Relaxed point defects in MgSnP2 (I-42d)

Each is one defect in a periodic cell, named by the atoms that it adds and removes. Nearby atoms may have rearranged, and its site needn't be the most stable one. Unless it was free, the lattice is the bulk crystal's, which may come from another functional.

Na in place of one Mg atom (Mg11NaP24Sn12, charge +3), relaxed in r2SCAN:
48
Lattice="2.9503 -8.851 -5.7478 2.9503 8.851 -5.7478 8.851 -2.9503 5.7478" pbc="T T T"
Mg 5.84 -2.976 -8.56
Sn 8.843 -0.001 -8.461
Mg 5.664 3.036 -8.46
P 4.333 -4.592 -7.172
P 7.343 -1.487 -7.103
P 4.413 1.403 -7.111
Sn 11.503 -0.005 -5.857
Sn 5.947 -6.008 -5.829
Mg 8.649 3.006 -5.759
Mg 8.779 -2.984 -5.662
Sn 5.897 -0.013 -5.657
Mg 3.047 2.92 -5.619
Sn 6.122 5.998 -5.377
P 4.66 -7.991 -4.776
P 7.241 -4.491 -4.305
P 13.388 -4.355 -4.331
P 4.379 -1.495 -4.27
P 10.322 -1.523 -4.269
P 7.391 1.459 -4.249
P 4.552 4.481 -4.182
Sn 11.54 2.53 -3.209
Mg 8.822 5.395 -2.958
Mg 8.833 -5.899 -2.931
Sn 5.867 -2.954 -2.882
Sn 11.87 -2.994 -2.9
Mg 2.992 0.013 -2.751
Mg 8.858 -0.041 -2.819
Sn 5.973 2.938 -2.817
P 9.531 -10.022 -2.215
P 10.354 -4.447 -1.517
P 4.519 1.499 -1.49
P 7.219 -7.198 -1.43
P 4.286 -4.264 -1.409
P 7.375 -1.555 -1.427
P 10.392 1.479 -1.334
P 7.342 4.408 -1.338
P 2.038 -0.805 -0.462
Mg 11.818 -5.898 -0.061
Sn 8.956 -2.966 -0.097
Mg 6.01 0.077 -0.084
Sn 8.945 3.078 0.039
P 10.307 -7.549 1.217
P 7.503 -4.516 1.319
P 7.43 1.603 1.308
P 10.289 -1.544 1.498
P 4.977 -1.153 1.929
Sn 8.775 0.069 2.676
Na 8.256 -2.739 5.128

Na in place of one Mg atom (Mg11NaP24Sn12, charge +2, atomic moments summing to 0.5 μB), loosely relaxed in r2SCAN:
48
Lattice="2.9503 -8.851 -5.7478 2.9503 8.851 -5.7478 8.851 -2.9503 5.7478" pbc="T T T"
Mg 5.834 -2.97 -8.585
Sn 8.842 -0.008 -8.47
Mg 5.654 3.03 -8.472
P 4.333 -4.594 -7.211
P 7.334 -1.49 -7.114
P 4.39 1.409 -7.103
Sn 5.921 -6.021 -5.85
Sn 11.521 0.069 -5.781
Mg 8.788 -2.991 -5.682
Sn 5.883 -0.014 -5.667
Mg 8.683 2.991 -5.732
Mg 2.98 2.952 -5.642
Sn 6.157 5.969 -5.37
P 4.637 -8.018 -4.797
P 7.229 -4.502 -4.328
P 13.352 -4.348 -4.32
P 4.373 -1.516 -4.296
P 10.301 -1.513 -4.277
P 7.374 1.449 -4.255
P 4.547 4.473 -4.194
Mg 8.826 5.384 -3.004
Mg 8.827 -5.889 -2.929
Sn 5.867 -2.954 -2.888
Sn 11.83 -2.983 -2.893
Mg 2.972 -0.001 -2.797
Mg 8.898 0.009 -2.82
Sn 5.969 2.935 -2.819
P 9.503 -10.026 -2.168
P 10.33 -4.437 -1.497
P 7.38 -1.538 -1.46
P 4.502 1.483 -1.507
P 7.216 -7.202 -1.442
P 4.312 -4.291 -1.403
P 10.404 1.511 -1.378
P 7.358 4.393 -1.345
P 2.066 -0.837 -0.495
Mg 11.795 -5.941 -0.069
Sn 8.88 -2.987 -0.065
Mg 6.007 0.069 -0.093
Sn 8.966 3.029 0.031
P 10.309 -7.507 1.276
P 7.513 -4.576 1.326
P 7.409 1.599 1.312
P 10.254 -1.547 1.485
P 4.97 -1.162 1.93
Sn 8.732 0.043 2.685
Sn 8.956 -5.988 2.85
Na 8.26 -2.871 5.039

Na in place of one Mg atom (Mg23NaP48Sn24, charge -1), relaxed in r2SCAN:
96
Lattice="-8.851 -8.851 -5.7478 8.851 -8.851 -5.7478 5.9007 -5.9007 11.4956" pbc="T T T"
P 1.567 -16.141 -9.994
Mg -0.004 -14.744 -8.621
P 1.494 -19.147 -7.198
P -4.382 -13.299 -7.186
P 1.462 -13.245 -7.178
Mg 2.929 -14.777 -5.77
Sn -5.873 -11.825 -5.786
Mg -2.964 -8.856 -5.751
Mg 2.952 -20.637 -5.743
Sn -0.002 -11.788 -5.744
Sn 5.87 -11.821 -5.716
Na 8.851 -8.856 -5.738
P 4.458 -19.143 -4.33
P 1.437 -16.235 -4.319
P -1.456 -13.27 -4.306
P 4.396 -13.316 -4.317
P -4.449 -10.336 -4.318
P 1.451 -10.314 -4.307
P -1.462 -7.376 -4.321
P 4.447 -7.369 -4.324
P 7.276 -10.41 -4.241
Mg 2.942 -17.7 -2.88
Sn -0.002 -14.75 -2.875
Sn 5.892 -14.746 -2.884
Mg -2.955 -11.789 -2.871
Mg 2.942 -11.805 -2.872
Mg 8.85 -11.805 -2.869
Sn 5.878 -8.875 -2.881
Sn -5.881 -8.822 -2.884
Sn -0.003 -8.837 -2.873
Mg -2.941 -5.877 -2.88
Mg 2.959 -5.906 -2.881
P 4.346 -22.039 -1.499
P 7.371 -7.416 -1.453
P -1.489 -16.191 -1.438
P 4.431 -16.211 -1.445
P 1.469 -13.3 -1.43
P 7.371 -13.305 -1.439
P -1.468 -10.295 -1.435
P 4.39 -10.296 -1.42
P -4.397 -7.386 -1.442
P 1.466 -7.383 -1.433
P -1.482 -4.395 -1.426
Mg 5.899 -17.711 -0.001
Sn 2.959 -14.76 -0.009
Sn 8.835 -14.757 0
Sn -2.951 -14.735 0.014
Mg -0.009 -11.801 0.007
Mg 5.893 -11.796 -0.015
Sn 8.848 -8.862 -0.02
Sn -2.934 -8.824 -0.001
Sn 2.929 -8.844 0.011
Mg -0.002 -5.88 0.005
Mg 5.924 -5.928 0.006
P 4.391 -19.18 1.423
P 1.503 -16.219 1.432
P 7.395 -16.24 1.439
P 4.402 -13.272 1.428
P 10.294 -13.278 1.423
P 1.478 -10.319 1.447
P 7.391 -10.327 1.424
P -1.48 -7.364 1.446
P 4.395 -7.376 1.445
P 1.51 -4.415 1.432
P -1.507 -13.257 1.45
Sn 2.95 -17.712 2.868
Sn 8.858 -17.703 2.882
Mg 5.895 -14.759 2.861
Mg 0.006 -14.745 2.869
Mg 11.791 -14.746 2.869
Sn -2.981 -11.781 2.883
Sn 2.942 -11.801 2.871
Sn 8.849 -11.794 2.866
Mg 5.902 -8.852 2.87
Mg -0.008 -8.848 2.895
Sn 2.948 -5.886 2.877
P 10.323 -16.251 4.32
P 4.419 -16.246 4.306
P 7.375 -13.267 4.29
P 1.474 -13.241 4.317
P 4.428 -10.354 4.301
P -1.473 -10.349 4.32
P 10.276 -10.303 4.308
P 1.481 -7.348 4.314
P 4.425 -4.436 4.316
Mg 8.853 -14.746 5.745
Sn 5.902 -11.818 5.731
Sn 11.774 -11.775 5.709
Mg 2.985 -8.822 5.742
Sn 0.025 -11.772 5.781
Mg 8.82 -8.832 5.765
P 7.343 -10.355 7.171
P 1.494 -10.273 7.177
P 4.467 -7.37 7.199
Sn 5.925 -8.864 8.63
P 7.459 -7.464 9.99

Na in place of one Mg atom (Mg23NaP48Sn24, atomic moments summing to 0.5 μB), relaxed in r2SCAN:
96
Lattice="-8.851 -8.851 -5.7478 8.851 -8.851 -5.7478 5.9007 -5.9007 11.4956" pbc="T T T"
P 1.563 -16.135 -10.015
Mg -0.01 -14.752 -8.612
P 1.49 -19.154 -7.198
P -4.37 -13.312 -7.183
P 1.468 -13.251 -7.181
Mg 2.931 -14.78 -5.768
Sn -0.002 -11.798 -5.74
Sn 5.872 -11.841 -5.731
Mg -2.953 -8.86 -5.747
Mg 2.947 -8.856 -5.747
P 4.452 -19.14 -4.339
P 1.44 -16.234 -4.314
P -1.452 -13.278 -4.301
P 4.405 -13.318 -4.312
P 7.279 -10.392 -4.274
P -4.442 -10.344 -4.323
P 1.454 -10.327 -4.304
P -1.456 -7.385 -4.316
P 4.436 -7.374 -4.317
Mg 2.949 -17.693 -2.877
Sn 0.004 -14.751 -2.866
Sn 5.897 -14.754 -2.883
Mg -2.949 -11.796 -2.87
Mg 2.944 -11.809 -2.868
Mg 8.866 -11.803 -2.888
Sn 5.879 -8.87 -2.875
Sn -5.89 -8.847 -2.9
Sn 0.003 -8.847 -2.872
Mg -2.938 -5.888 -2.885
Mg 2.954 -5.909 -2.866
P -4.413 -7.39 -1.457
P -1.484 -16.195 -1.434
P 4.434 -16.209 -1.441
P 1.474 -13.302 -1.424
P 7.378 -13.299 -1.448
P -1.469 -10.301 -1.436
P 4.402 -10.305 -1.421
P 1.471 -7.395 -1.43
P 7.375 -7.423 -1.446
P -1.475 -4.41 -1.43
Sn 2.889 -20.585 0.016
Mg 5.899 -17.704 -0.002
Sn 2.961 -14.76 -0.002
Sn 8.846 -14.758 -0.007
Sn -2.952 -14.742 0.008
Mg -5.891 -11.795 -0.003
Mg -0.003 -11.8 0.007
Mg 5.898 -11.805 -0.01
Sn 8.856 -8.868 -0.012
Sn -2.934 -8.824 -0.018
Sn 2.937 -8.849 0.013
Mg 0.007 -5.891 0.005
Mg 5.93 -5.936 0.016
Sn 2.992 -2.993 -0.032
P 4.403 -19.17 1.438
P 1.506 -16.228 1.435
P 7.397 -16.233 1.43
P 4.408 -13.279 1.431
P 10.307 -13.273 1.434
P 1.489 -10.328 1.447
P 7.393 -10.331 1.426
P -1.484 -7.366 1.438
P 4.402 -7.386 1.447
P 1.517 -4.426 1.431
P -1.503 -13.269 1.451
Mg 11.773 -14.816 2.849
Sn 2.949 -17.709 2.885
Sn 8.849 -17.709 2.868
Mg 5.896 -14.764 2.864
Mg 0.019 -14.745 2.872
Sn -2.943 -11.752 2.857
Sn 2.956 -11.802 2.87
Sn 8.841 -11.802 2.874
Mg 5.906 -8.857 2.877
Mg -0.002 -8.848 2.88
Sn 2.956 -5.897 2.876
P 13.105 -13.108 4.181
P 4.426 -16.252 4.311
P 10.312 -16.269 4.322
P 7.378 -13.277 4.295
P 1.488 -13.248 4.313
P 4.437 -10.36 4.305
P -1.467 -10.341 4.323
P 10.274 -10.299 4.299
P 1.482 -7.353 4.311
P 4.428 -4.443 4.314
Na -2.977 -14.718 5.666
Sn 5.904 -11.827 5.736
Mg 2.988 -8.833 5.734
Sn 0.043 -11.774 5.761
Mg 8.817 -8.831 5.774
P 7.351 -10.367 7.171
P 1.495 -10.281 7.178
P 4.482 -7.39 7.197
Sn 5.937 -8.881 8.632
P 7.476 -7.479 9.995
